Relaxed structures from a DFT study of the reaction N-SiH(NMe2)2* + N2H4 → N-SiH(NMe2)(NHNH2)* + HNMe2 (co-reactant's ligand exchange; following N-H* + SiH(NMe2)3 → N-SiH(NMe2)2* + HNMe2; the grafted Si is bonded to one NH of the surface) on β-Si3N4(0001) with 6.0 NH2 and 6.0 NH per nm²

They can include metastable forms and reference structures, such as a clean host or a free molecule. Learned potentials proposed many of the starting structures, and made any amorphous part.

A slab (C4H61N73Si46), relaxed in r2SCAN+rVV10 with the first 60 atoms held:
184
Lattice="13.1581 0 0 -6.5791 11.3953 0 0 0 25" pbc="T T F"
H 10.907 0.976 6
H 6.859 1.361 6
H 1.971 1.461 6
H 4.328 4.775 6
H 0.28 5.159 6
H 8.55 5.26 6
H -2.251 8.573 6
H 6.859 8.958 6
H 1.971 9.058 6
H 4.546 1.866 6.36
H -0.657 2.727 6.36
H 9.268 3.005 6.359
H -2.033 5.664 6.36
H 5.922 6.525 6.36
H 2.69 6.803 6.359
H 4.546 9.463 6.36
H -0.657 10.323 6.36
H -3.89 10.602 6.359
N 8.772 0 7.197
Si 10.487 0.212 7.197
Si 7.731 1.378 7.197
Si 1.52 2.207 7.197
N -0.203 2.392 7.197
N 4.609 2.426 7.197
N 8.752 2.779 7.197
N 2.193 3.798 7.197
Si 3.908 4.011 7.197
Si 1.152 5.177 7.197
Si 8.099 6.006 7.197
N -1.97 6.225 7.197
N 6.376 6.19 7.197
N 2.173 6.577 7.197
N -4.386 7.597 7.197
Si -2.672 7.809 7.197
Si 7.731 8.975 7.197
Si 1.52 9.804 7.197
N -0.203 9.989 7.197
N 4.609 10.023 7.197
N -4.406 10.375 7.197
N 4.386 0 8.649
N 10.985 1.02 8.649
N 1.97 1.372 8.649
N 6.782 1.406 8.649
Si 5.059 1.591 8.649
Si -1.152 2.42 8.649
Si 9.251 3.586 8.649
N -2.193 3.798 8.649
N 4.406 4.818 8.649
N 0.203 5.205 8.649
N 8.549 5.171 8.649
Si -1.52 5.39 8.649
Si 5.427 6.218 8.649
Si 2.672 7.384 8.649
N 4.386 7.597 8.649
N -2.173 8.617 8.649
N 1.97 8.969 8.649
N 6.782 9.003 8.649
Si 5.059 9.188 8.649
Si -1.152 10.017 8.649
Si -3.908 11.183 8.649
Si 10.492 0.201 10.101
Si 7.738 1.389 10.103
Si 1.506 2.21 10.101
N -0.219 2.393 10.094
N 4.618 2.413 10.095
N 8.759 2.791 10.094
N 2.192 3.8 10.129
Si 3.914 3.999 10.103
Si 1.157 5.19 10.104
Si 8.084 6.006 10.102
N -1.964 6.212 10.093
N 6.359 6.193 10.095
N 2.182 6.592 10.097
N -4.387 7.597 10.131
Si -2.666 7.797 10.1
Si 7.738 8.988 10.101
Si 1.506 9.802 10.106
N -0.218 9.986 10.096
N 4.615 10.009 10.095
N -4.398 10.389 10.094
N 2.193 11.393 10.135
N 4.387 0 11.648
N 10.989 1.005 11.553
N 1.955 1.377 11.553
N 6.797 1.415 11.556
Si 5.077 1.587 11.557
Si -1.163 2.412 11.555
Si 9.243 3.6 11.557
N 10.962 3.799 11.648
N 4.411 4.801 11.556
N 0.214 5.227 11.558
N 8.528 5.174 11.556
Si -1.507 5.386 11.555
Si 5.415 6.205 11.556
Si 2.668 7.397 11.56
N -2.17 8.601 11.553
N 1.948 8.97 11.569
N 6.793 9.019 11.555
Si 5.075 9.187 11.556
Si -1.163 10.006 11.556
Si -3.911 11.2 11.554
N 4.387 7.6 11.657
N -0.152 2.431 12.932
N 4.57 2.453 12.937
N 8.743 2.728 12.939
N 6.421 6.22 12.937
N -2.035 6.25 12.931
N 2.191 6.515 12.95
N -0.16 10.02 12.941
N 4.563 10.062 12.938
N -4.407 10.326 12.937
Si 10.474 0.243 13.02
Si 7.717 1.364 13.027
Si 1.542 2.214 13.012
Si 3.902 4.022 13.024
Si 1.138 5.157 13.028
Si 8.113 6.007 13.018
Si -2.692 7.825 13.01
Si 7.723 8.965 13.015
Si 1.533 9.812 13.03
N 8.771 0 13.193
N 2.196 3.8 13.172
N 8.764 7.598 13.182
H 4.177 1.822 13.633
H 9.5 2.681 13.622
H -0.476 3.126 13.606
H -2.454 5.617 13.612
H 2.987 6.383 13.578
H 6.081 6.895 13.62
H 4.19 9.425 13.636
H -3.654 10.284 13.623
H -0.501 10.705 13.617
H 1.871 7.933 14.33
N 10.92 1.178 14.399
N 6.724 1.278 14.432
N 2.098 1.384 14.428
N 4.332 4.926 14.424
N 0.13 5.091 14.419
N 8.673 5.177 14.428
N -2.249 8.736 14.409
N 6.724 8.903 14.429
H 11.895 1.416 14.502
H -0.568 5.818 14.491
N 2.005 8.939 14.454
H -1.269 8.958 14.507
H 1.761 0.442 14.571
H 6.08 2.024 14.64
H 8.362 4.226 14.564
H 5.311 5.132 14.559
H 6.093 9.677 14.581
H 7.156 0.885 15.256
H 10.513 0.863 15.267
H 2.006 1.942 15.265
H 3.878 4.655 15.292
H 0.624 4.977 15.301
H 8.613 5.715 15.281
H -2.636 8.385 15.275
H 7.232 8.677 15.273
H 4.242 7.553 15.389
Si 2.281 9.496 16.035
H 3.25 10.625 16.069
H -0.243 8.442 16.409
C 4.221 7.628 16.476
H 5.063 8.263 16.794
H -1.18 9.89 16.815
H 2.068 6.169 16.896
H 4.391 6.622 16.875
N 2.94 8.153 16.939
N 0.913 10.128 16.861
C -0.272 9.322 17.056
H 2.485 3.411 17.21
N 1.719 5.246 17.159
N 2.842 4.358 17.25
H 8.444 0.469 17.536
H 6.672 0.529 17.582
C 0.967 11.276 17.735
H 3.332 4.454 18.136
H 1.249 5.347 18.055
H -0.363 8.971 18.096
C 2.927 8.272 18.387
H 1.96 8.636 18.735
H 3.108 7.291 18.846
H 3.708 8.953 18.766
H 0.977 10.993 18.8

A slab (C4H61N73Si46), relaxed in r2SCAN+rVV10 with the first 60 atoms held:
184
Lattice="13.1581 0 0 -6.5791 11.3953 0 0 0 25" pbc="T T F"
H 10.907 0.976 6
H 6.859 1.361 6
H 1.971 1.461 6
H 4.328 4.775 6
H 0.28 5.159 6
H 8.55 5.26 6
H -2.251 8.573 6
H 6.859 8.958 6
H 1.971 9.058 6
H 4.546 1.866 6.36
H -0.657 2.727 6.36
H 9.268 3.005 6.359
H -2.033 5.664 6.36
H 5.922 6.525 6.36
H 2.69 6.803 6.359
H 4.546 9.463 6.36
H -0.657 10.323 6.36
H -3.89 10.602 6.359
N 8.772 0 7.197
Si 10.487 0.212 7.197
Si 7.731 1.378 7.197
Si 1.52 2.207 7.197
N -0.203 2.392 7.197
N 4.609 2.426 7.197
N 8.752 2.779 7.197
N 2.193 3.798 7.197
Si 3.908 4.011 7.197
Si 1.152 5.177 7.197
Si 8.099 6.006 7.197
N -1.97 6.225 7.197
N 6.376 6.19 7.197
N 2.173 6.577 7.197
N -4.386 7.597 7.197
Si -2.672 7.809 7.197
Si 7.731 8.975 7.197
Si 1.52 9.804 7.197
N -0.203 9.989 7.197
N 4.609 10.023 7.197
N -4.406 10.375 7.197
N 4.386 0 8.649
N 10.985 1.02 8.649
N 1.97 1.372 8.649
N 6.782 1.406 8.649
Si 5.059 1.591 8.649
Si -1.152 2.42 8.649
Si 9.251 3.586 8.649
N -2.193 3.798 8.649
N 4.406 4.818 8.649
N 0.203 5.205 8.649
N 8.549 5.171 8.649
Si -1.52 5.39 8.649
Si 5.427 6.218 8.649
Si 2.672 7.384 8.649
N 4.386 7.597 8.649
N -2.173 8.617 8.649
N 1.97 8.969 8.649
N 6.782 9.003 8.649
Si 5.059 9.188 8.649
Si -1.152 10.017 8.649
Si -3.908 11.183 8.649
Si 10.492 0.2 10.101
Si 7.739 1.388 10.103
Si 1.505 2.209 10.101
N -0.219 2.395 10.092
N 4.616 2.411 10.096
N 8.758 2.792 10.094
N 2.192 3.799 10.134
Si 3.914 3.997 10.102
Si 1.158 5.191 10.104
Si 8.084 6.007 10.102
N -1.961 6.213 10.094
N 6.359 6.19 10.096
N 2.183 6.591 10.096
N -4.387 7.598 10.129
Si -2.665 7.798 10.101
Si 7.738 8.987 10.101
Si 1.507 9.802 10.108
N -0.218 9.987 10.094
N 4.616 10.008 10.096
N -4.4 10.39 10.094
N 2.193 11.393 10.13
N 10.991 1.005 11.55
Si -1.172 2.416 11.548
N 1.949 1.376 11.557
N 6.797 1.418 11.557
Si 5.081 1.582 11.554
Si 9.24 3.604 11.556
N 10.959 3.805 11.642
N 4.412 4.794 11.559
N 0.216 5.227 11.56
N 8.529 5.178 11.556
Si -1.506 5.39 11.558
Si 5.417 6.202 11.559
Si 2.67 7.4 11.558
N -2.168 8.6 11.554
N 1.949 8.969 11.569
N 6.795 9.019 11.556
Si 5.076 9.185 11.558
Si -1.162 10.004 11.555
Si -3.911 11.199 11.553
N -2.193 11.393 11.647
N 4.389 7.596 11.656
N 4.566 2.443 12.938
N -0.164 2.451 12.922
N 8.746 2.732 12.937
N 6.422 6.215 12.941
N -2.017 6.254 12.942
N 2.196 6.513 12.944
N -0.157 10.022 12.935
N 4.564 10.058 12.937
N -4.401 10.323 12.937
Si 10.476 0.24 13.018
Si 7.724 1.366 13.026
Si 1.523 2.217 13.009
Si 3.901 4.011 13.021
Si 1.146 5.161 13.022
Si 8.117 6.006 13.022
Si -2.683 7.828 13.018
Si 7.725 8.96 13.017
Si 1.536 9.812 13.035
N 8.775 0.002 13.169
N 2.195 3.796 13.188
N -4.387 7.598 13.18
H 4.223 1.804 13.649
H 9.497 2.691 13.626
H -0.504 3.128 13.605
H -2.44 5.622 13.621
H 2.982 6.408 13.588
H 6.081 6.888 13.626
H 4.179 9.427 13.636
H -3.63 10.25 13.601
H -0.498 10.698 13.617
H 1.635 0.396 14.443
N 10.92 1.16 14.406
N 1.985 1.349 14.443
N 6.757 1.273 14.449
N 4.34 4.913 14.423
N 0.148 5.105 14.432
N 8.682 5.182 14.43
H 1.853 7.952 14.354
N -2.25 8.752 14.411
N 6.73 8.899 14.426
H 11.897 1.382 14.522
H -0.528 5.849 14.54
N 2.001 8.955 14.464
H 8.37 4.234 14.582
H 5.32 5.102 14.58
H -1.272 8.959 14.552
H 6.079 9.655 14.581
H 6.15 2.033 14.719
H 10.505 0.828 15.266
H 7.247 0.914 15.26
H 1.663 1.829 15.276
H 3.874 4.64 15.276
H 0.661 4.954 15.291
H 8.646 5.724 15.281
H 4.206 7.631 15.345
H -2.689 8.465 15.275
H 7.219 8.654 15.276
H 3.517 0.052 15.615
H -1.446 11.383 15.667
H 3.87 2.133 15.866
Si 2.16 9.5 16.08
H 2.901 10.793 16.088
N 4.314 0.196 16.232
C 4.199 7.653 16.434
H -0.213 8.071 16.445
N 4.406 1.6 16.55
H 4.302 6.62 16.789
H 5.093 8.202 16.771
N 2.975 8.242 16.939
N 0.707 9.9 16.909
C -0.28 8.872 17.186
H -1.288 9.301 17.155
H 3.942 1.728 17.442
H 7.99 0.345 17.633
H 6.246 0.086 17.822
C 0.646 10.996 17.862
H -0.139 8.419 18.18
C 2.952 8.246 18.389
H 2.997 7.22 18.775
H 2.036 8.704 18.759
H 3.805 8.794 18.82
H 0.81 10.655 18.897

A slab (C4H61N73Si46), relaxed in r2SCAN+rVV10 with the first 60 atoms held:
184
Lattice="13.1581 0 0 -6.5791 11.3953 0 0 0 25" pbc="T T F"
H 10.907 0.976 6
H 6.859 1.361 6
H 1.971 1.461 6
H 4.328 4.775 6
H 0.28 5.159 6
H 8.55 5.26 6
H -2.251 8.573 6
H 6.859 8.958 6
H 1.971 9.058 6
H 4.546 1.866 6.36
H -0.657 2.727 6.36
H 9.268 3.005 6.359
H -2.033 5.664 6.36
H 5.922 6.525 6.36
H 2.69 6.803 6.359
H 4.546 9.463 6.36
H -0.657 10.323 6.36
H -3.89 10.602 6.359
N 8.772 0 7.197
Si 10.487 0.212 7.197
Si 7.731 1.378 7.197
Si 1.52 2.207 7.197
N -0.203 2.392 7.197
N 4.609 2.426 7.197
N 8.752 2.779 7.197
N 2.193 3.798 7.197
Si 3.908 4.011 7.197
Si 1.152 5.177 7.197
Si 8.099 6.006 7.197
N -1.97 6.225 7.197
N 6.376 6.19 7.197
N 2.173 6.577 7.197
N -4.386 7.597 7.197
Si -2.672 7.809 7.197
Si 7.731 8.975 7.197
Si 1.52 9.804 7.197
N -0.203 9.989 7.197
N 4.609 10.023 7.197
N -4.406 10.375 7.197
N 4.386 0 8.649
N 10.985 1.02 8.649
N 1.97 1.372 8.649
N 6.782 1.406 8.649
Si 5.059 1.591 8.649
Si -1.152 2.42 8.649
Si 9.251 3.586 8.649
N -2.193 3.798 8.649
N 4.406 4.818 8.649
N 0.203 5.205 8.649
N 8.549 5.171 8.649
Si -1.52 5.39 8.649
Si 5.427 6.218 8.649
Si 2.672 7.384 8.649
N 4.386 7.597 8.649
N -2.173 8.617 8.649
N 1.97 8.969 8.649
N 6.782 9.003 8.649
Si 5.059 9.188 8.649
Si -1.152 10.017 8.649
Si -3.908 11.183 8.649
Si 10.493 0.201 10.103
Si 7.739 1.389 10.101
Si 1.505 2.207 10.104
N -0.219 2.392 10.096
N 4.617 2.414 10.094
N 8.763 2.789 10.093
N 2.192 3.799 10.133
Si 3.913 3.998 10.101
Si 1.158 5.19 10.102
Si 8.085 6.007 10.101
N -1.963 6.211 10.094
N 6.36 6.191 10.095
N 2.18 6.593 10.096
N -4.387 7.597 10.128
Si -2.666 7.798 10.101
Si 7.738 8.987 10.103
Si 1.506 9.803 10.106
N -0.218 9.988 10.092
N 4.616 10.009 10.097
N -4.401 10.39 10.096
N 2.194 11.393 10.132
Si -1.168 10.009 11.547
N 4.383 0.003 11.64
N 10.991 1.001 11.557
N 1.949 1.376 11.56
N 6.798 1.422 11.552
Si 5.08 1.586 11.553
Si -1.163 2.407 11.558
Si 9.245 3.599 11.555
N 10.964 3.796 11.648
N 4.409 4.802 11.556
N 0.215 5.222 11.558
N 8.53 5.172 11.553
Si -1.508 5.383 11.554
Si 5.417 6.206 11.556
Si 2.668 7.404 11.556
N -2.168 8.6 11.553
N 1.943 8.972 11.571
N 6.794 9.016 11.559
Si 5.076 9.185 11.558
Si -3.914 11.198 11.559
N 4.387 7.598 11.653
N -0.154 2.429 12.938
N 4.566 2.45 12.933
N 8.746 2.731 12.939
N -2.029 6.244 12.932
N 6.42 6.213 12.94
N 2.192 6.516 12.941
N -0.165 10.046 12.925
N 4.561 10.053 12.94
N -4.4 10.318 12.942
Si 10.475 0.234 13.024
Si 7.719 1.369 13.024
Si 1.54 2.208 13.026
Si 3.902 4.016 13.015
Si 1.148 5.157 13.015
Si 8.116 6.004 13.015
Si -2.686 7.824 13.018
Si 7.725 8.957 13.022
Si 1.523 9.82 13.032
N 8.773 0.003 13.186
N 2.196 3.799 13.19
N 8.768 7.591 13.171
H 4.173 1.816 13.627
H 9.493 2.694 13.632
H -0.507 3.085 13.632
H -2.452 5.612 13.61
H 2.984 6.416 13.576
H 6.087 6.896 13.62
H -3.648 10.265 13.63
H -0.505 10.737 13.595
H 4.216 9.419 13.655
N 10.917 1.145 14.424
N 6.736 1.278 14.425
N 2.104 1.376 14.431
N 4.351 4.916 14.424
N 0.143 5.144 14.431
N 8.676 5.181 14.436
H 1.704 7.964 14.369
N -2.221 8.714 14.418
N 6.729 8.884 14.437
H -1.245 8.986 14.402
H 5.334 5.119 14.539
H -0.486 5.937 14.486
N 1.922 8.954 14.476
H 1.808 0.42 14.565
H 11.901 1.33 14.557
H 8.339 4.241 14.588
H 6.094 9.654 14.601
H 6.086 2.007 14.666
H 7.139 0.788 15.213
H 10.495 0.792 15.272
H 2.043 1.907 15.289
H 3.946 4.56 15.28
H 0.69 5.073 15.281
H 8.588 5.745 15.271
H -2.418 8.199 15.275
H 7.251 8.666 15.276
H 2.867 6.736 15.664
H -1.996 5.613 16.022
Si 2.191 9.501 16.072
H 3.504 10.209 16.174
H -0.555 9.426 16.317
H -0.977 11.123 16.534
N -2.05 6.375 16.696
C 2.797 6.869 16.742
N 1.088 10.675 16.689
C -0.309 10.324 16.883
H -0.205 7.118 16.954
H 3.824 6.842 17.141
N 2.104 8.094 17.081
H 2.268 6 17.159
H 7.516 1.294 17.294
H 9.145 0.607 17.361
H -2.783 6.136 17.353
C 8.089 0.387 17.524
H -0.371 5.603 17.549
N -0.837 6.501 17.457
H -0.538 10.124 17.939
C 2.009 8.271 18.52
H 7.947 0.177 18.595
H 1.496 9.202 18.757
H 1.431 7.453 18.966
H 2.997 8.288 19.004

A slab (C4H61N73Si46), relaxed in r2SCAN+rVV10 with the first 60 atoms held:
184
Lattice="13.1581 0 0 -6.5791 11.3953 0 0 0 25" pbc="T T F"
H 10.907 0.976 6
H 6.859 1.361 6
H 1.971 1.461 6
H 4.328 4.775 6
H 0.28 5.159 6
H 8.55 5.26 6
H -2.251 8.573 6
H 6.859 8.958 6
H 1.971 9.058 6
H 4.546 1.866 6.36
H -0.657 2.727 6.36
H 9.268 3.005 6.359
H -2.033 5.664 6.36
H 5.922 6.525 6.36
H 2.69 6.803 6.359
H 4.546 9.463 6.36
H -0.657 10.323 6.36
H -3.89 10.602 6.359
N 8.772 0 7.197
Si 10.487 0.212 7.197
Si 7.731 1.378 7.197
Si 1.52 2.207 7.197
N -0.203 2.392 7.197
N 4.609 2.426 7.197
N 8.752 2.779 7.197
N 2.193 3.798 7.197
Si 3.908 4.011 7.197
Si 1.152 5.177 7.197
Si 8.099 6.006 7.197
N -1.97 6.225 7.197
N 6.376 6.19 7.197
N 2.173 6.577 7.197
N -4.386 7.597 7.197
Si -2.672 7.809 7.197
Si 7.731 8.975 7.197
Si 1.52 9.804 7.197
N -0.203 9.989 7.197
N 4.609 10.023 7.197
N -4.406 10.375 7.197
N 4.386 0 8.649
N 10.985 1.02 8.649
N 1.97 1.372 8.649
N 6.782 1.406 8.649
Si 5.059 1.591 8.649
Si -1.152 2.42 8.649
Si 9.251 3.586 8.649
N -2.193 3.798 8.649
N 4.406 4.818 8.649
N 0.203 5.205 8.649
N 8.549 5.171 8.649
Si -1.52 5.39 8.649
Si 5.427 6.218 8.649
Si 2.672 7.384 8.649
N 4.386 7.597 8.649
N -2.173 8.617 8.649
N 1.97 8.969 8.649
N 6.782 9.003 8.649
Si 5.059 9.188 8.649
Si -1.152 10.017 8.649
Si -3.908 11.183 8.649
Si 10.492 0.201 10.103
Si 7.738 1.389 10.101
Si 1.505 2.209 10.102
N -0.22 2.393 10.097
N 4.616 2.414 10.093
N 8.761 2.791 10.095
N 2.193 3.8 10.129
Si 3.913 3.999 10.102
Si 1.158 5.189 10.103
Si 8.086 6.006 10.102
N -1.962 6.211 10.095
N 6.361 6.191 10.094
N 2.184 6.59 10.096
N -4.387 7.597 10.129
Si -2.666 7.797 10.101
Si 7.738 8.988 10.101
Si 1.505 9.801 10.106
N -0.219 9.987 10.095
N 4.615 10.009 10.096
N -4.401 10.389 10.094
N 2.193 11.392 10.131
N 4.381 -0.001 11.64
N 10.989 1.003 11.558
N 1.95 1.378 11.555
N 6.793 1.42 11.552
Si 5.074 1.583 11.552
Si -1.162 2.408 11.562
Si 9.247 3.601 11.557
N 4.415 4.8 11.557
N 0.218 5.226 11.559
N 8.531 5.175 11.556
Si -1.503 5.388 11.559
Si 5.42 6.206 11.555
Si 2.67 7.396 11.557
N -2.172 8.601 11.552
N 1.945 8.965 11.567
N 6.794 9.018 11.555
Si 5.075 9.185 11.556
Si -1.168 10.007 11.553
Si -3.916 11.202 11.554
N -2.192 3.8 11.653
N 4.388 7.597 11.654
N -0.157 2.412 12.945
N 4.564 2.44 12.935
N 8.748 2.726 12.937
N 6.424 6.227 12.938
N -2.021 6.257 12.937
N 2.203 6.505 12.949
N -0.169 10.022 12.934
N 4.557 10.052 12.937
N -4.411 10.331 12.938
Si 10.468 0.231 13.021
Si 7.716 1.365 13.017
Si 1.539 2.206 13.023
Si 3.903 4.011 13.015
Si 1.142 5.15 13.027
Si 8.12 6.011 13.018
Si -2.681 7.832 13.018
Si 7.727 8.965 13.014
Si 1.522 9.814 13.024
N 8.764 0.001 13.17
N 2.199 3.794 13.169
N -4.387 7.602 13.181
H 4.148 1.806 13.617
H 9.501 2.68 13.623
H -0.49 3.09 13.632
H -2.436 5.626 13.621
H 3.001 6.378 13.574
H 6.094 6.918 13.611
H 4.166 9.422 13.633
H -3.658 10.298 13.624
H -0.525 10.673 13.633
H 1.894 7.931 14.254
N 10.895 1.122 14.436
N 6.728 1.29 14.432
N 2.116 1.396 14.435
N 4.367 4.883 14.442
N 0.14 5.085 14.424
N 8.678 5.179 14.426
N -2.261 8.74 14.427
N 1.992 8.935 14.44
N 6.724 8.898 14.424
H 5.351 5.121 14.47
H -0.551 5.816 14.515
H 1.788 0.462 14.628
H 11.868 1.337 14.595
H 6.068 2.037 14.59
H 8.368 4.228 14.562
H -1.286 8.91 14.637
H 6.082 9.665 14.567
H 10.428 0.82 15.28
H 7.239 1.049 15.27
H 2.145 1.974 15.264
H 4.109 4.362 15.28
H 0.655 4.955 15.291
H 8.628 5.714 15.281
H -2.763 8.447 15.253
H 7.223 8.675 15.275
H 4.213 8 15.457
H 2.775 5.701 15.99
Si 1.764 9.399 16.065
H 1.965 10.874 16.177
C 4.204 8.128 16.538
H 0.337 7.062 16.552
N 2.286 5.295 16.784
H -1.298 7.674 16.794
H 4.949 8.896 16.8
N 0.21 9.147 16.762
H -1.634 10.159 16.91
H 4.543 7.183 16.986
N 2.877 8.466 17.01
C -0.249 7.813 17.083
H -0.201 11.172 17.096
N 3.08 4.18 17.219
C -0.617 10.19 17.324
H 2.237 6.025 17.488
H 2.466 3.541 17.707
H 3.798 4.47 17.879
H -0.177 7.598 18.162
H -0.699 10.1 18.418
C 2.831 8.584 18.454
H 1.829 8.863 18.783
H 3.539 9.337 18.834
H 3.096 7.63 18.934

A slab (C4H57N71Si46), relaxed in r2SCAN+rVV10 with the first 60 atoms held:
178
Lattice="13.1581 0 0 -6.5791 11.3953 0 0 0 25" pbc="T T F"
H 10.907 0.976 6
H 6.859 1.361 6
H 1.971 1.461 6
H 4.328 4.775 6
H 0.28 5.159 6
H 8.55 5.26 6
H -2.251 8.573 6
H 6.859 8.958 6
H 1.971 9.058 6
H 4.546 1.866 6.36
H -0.657 2.727 6.36
H 9.268 3.005 6.359
H -2.033 5.664 6.36
H 5.922 6.525 6.36
H 2.69 6.803 6.359
H 4.546 9.463 6.36
H -0.657 10.323 6.36
H -3.89 10.602 6.359
N 8.772 0 7.197
Si 10.487 0.212 7.197
Si 7.731 1.378 7.197
Si 1.52 2.207 7.197
N -0.203 2.392 7.197
N 4.609 2.426 7.197
N 8.752 2.779 7.197
N 2.193 3.798 7.197
Si 3.908 4.011 7.197
Si 1.152 5.177 7.197
Si 8.099 6.006 7.197
N -1.97 6.225 7.197
N 6.376 6.19 7.197
N 2.173 6.577 7.197
N -4.386 7.597 7.197
Si -2.672 7.809 7.197
Si 7.731 8.975 7.197
Si 1.52 9.804 7.197
N -0.203 9.989 7.197
N 4.609 10.023 7.197
N -4.406 10.375 7.197
N 4.386 0 8.649
N 10.985 1.02 8.649
N 1.97 1.372 8.649
N 6.782 1.406 8.649
Si 5.059 1.591 8.649
Si -1.152 2.42 8.649
Si 9.251 3.586 8.649
N -2.193 3.798 8.649
N 4.406 4.818 8.649
N 0.203 5.205 8.649
N 8.549 5.171 8.649
Si -1.52 5.39 8.649
Si 5.427 6.218 8.649
Si 2.672 7.384 8.649
N 4.386 7.597 8.649
N -2.173 8.617 8.649
N 1.97 8.969 8.649
N 6.782 9.003 8.649
Si 5.059 9.188 8.649
Si -1.152 10.017 8.649
Si -3.908 11.183 8.649
Si 10.492 0.2 10.102
Si 7.738 1.389 10.102
Si 1.505 2.208 10.102
N -0.22 2.393 10.096
N 4.615 2.413 10.094
N 8.761 2.791 10.095
N 2.193 3.799 10.132
Si 3.914 3.998 10.101
Si 1.159 5.189 10.102
Si 8.086 6.007 10.102
N -1.961 6.212 10.095
N 6.36 6.19 10.095
N 2.183 6.59 10.095
N -4.387 7.597 10.129
Si -2.665 7.798 10.101
Si 7.738 8.987 10.101
Si 1.505 9.802 10.106
N -0.219 9.988 10.095
N 4.616 10.009 10.096
N -4.4 10.39 10.094
N 2.193 11.393 10.13
N 4.383 0.002 11.643
N 10.989 1.002 11.557
N 1.95 1.377 11.556
N 6.793 1.422 11.553
Si 5.076 1.586 11.554
Si -1.165 2.408 11.558
Si 9.246 3.602 11.557
N 4.412 4.798 11.557
N 0.217 5.222 11.558
N 8.534 5.176 11.555
Si -1.504 5.387 11.558
Si 5.419 6.204 11.557
Si 2.67 7.399 11.555
N -2.17 8.601 11.553
N 1.946 8.968 11.566
N 6.795 9.017 11.556
Si 5.076 9.184 11.557
Si -1.166 10.008 11.555
Si -3.913 11.201 11.554
N -2.193 3.8 11.651
N 4.389 7.596 11.654
N -0.16 2.417 12.94
N 4.567 2.448 12.939
N 8.749 2.727 12.937
N 6.426 6.217 12.939
N -2.01 6.257 12.94
N 2.197 6.509 12.942
N -0.166 10.023 12.935
N 4.559 10.052 12.937
N -4.404 10.326 12.937
Si 10.469 0.23 13.021
Si 7.718 1.365 13.018
Si 1.534 2.205 13.021
Si 3.899 4.016 13.017
Si 1.145 5.155 13.02
Si 8.122 6.008 13.019
Si -2.677 7.828 13.019
Si 7.728 8.962 13.015
Si 1.525 9.813 13.028
N 8.766 0.002 13.167
N 2.194 3.794 13.182
N -4.383 7.599 13.18
H 4.163 1.815 13.628
H 9.5 2.685 13.625
H -0.506 3.082 13.63
H -2.42 5.626 13.628
H 2.989 6.39 13.577
H 6.09 6.899 13.618
H 4.166 9.422 13.633
H -3.646 10.283 13.617
H -0.522 10.672 13.634
H 1.895 7.934 14.258
N 10.896 1.12 14.437
N 6.732 1.29 14.433
N 2.094 1.378 14.431
N 4.334 4.93 14.419
N 0.148 5.096 14.43
N 8.684 5.18 14.428
N -2.253 8.732 14.429
N 2 8.937 14.439
N 6.729 8.894 14.423
H 1.782 0.428 14.569
H 11.873 1.316 14.599
H 6.084 2.045 14.601
H 8.372 4.23 14.57
H 5.312 5.139 14.559
H -0.507 5.853 14.569
H -1.276 8.899 14.632
H 6.078 9.651 14.572
H 10.431 0.801 15.276
H 7.245 1.039 15.268
H 2.031 1.917 15.283
H 3.888 4.633 15.275
H 0.649 4.884 15.281
H 8.638 5.718 15.281
H -2.753 8.444 15.258
H 7.219 8.658 15.275
H 4.182 7.909 15.398
Si 1.799 9.373 16.081
H 1.993 10.851 16.187
C 4.176 7.938 16.486
H -1.159 7.556 16.695
H 4.377 6.921 16.848
H 5.013 8.573 16.817
N 0.26 9.126 16.812
H -1.605 10.124 16.767
H 0.53 7.052 16.87
N 2.904 8.413 16.986
H -0.198 11.157 17.013
C -0.201 7.803 17.175
C -0.622 10.182 17.252
H -0.344 7.713 18.262
H -0.784 10.139 18.34
C 2.848 8.4 18.434
H 2.954 7.378 18.82
H 1.894 8.798 18.782
H 3.653 9.003 18.881
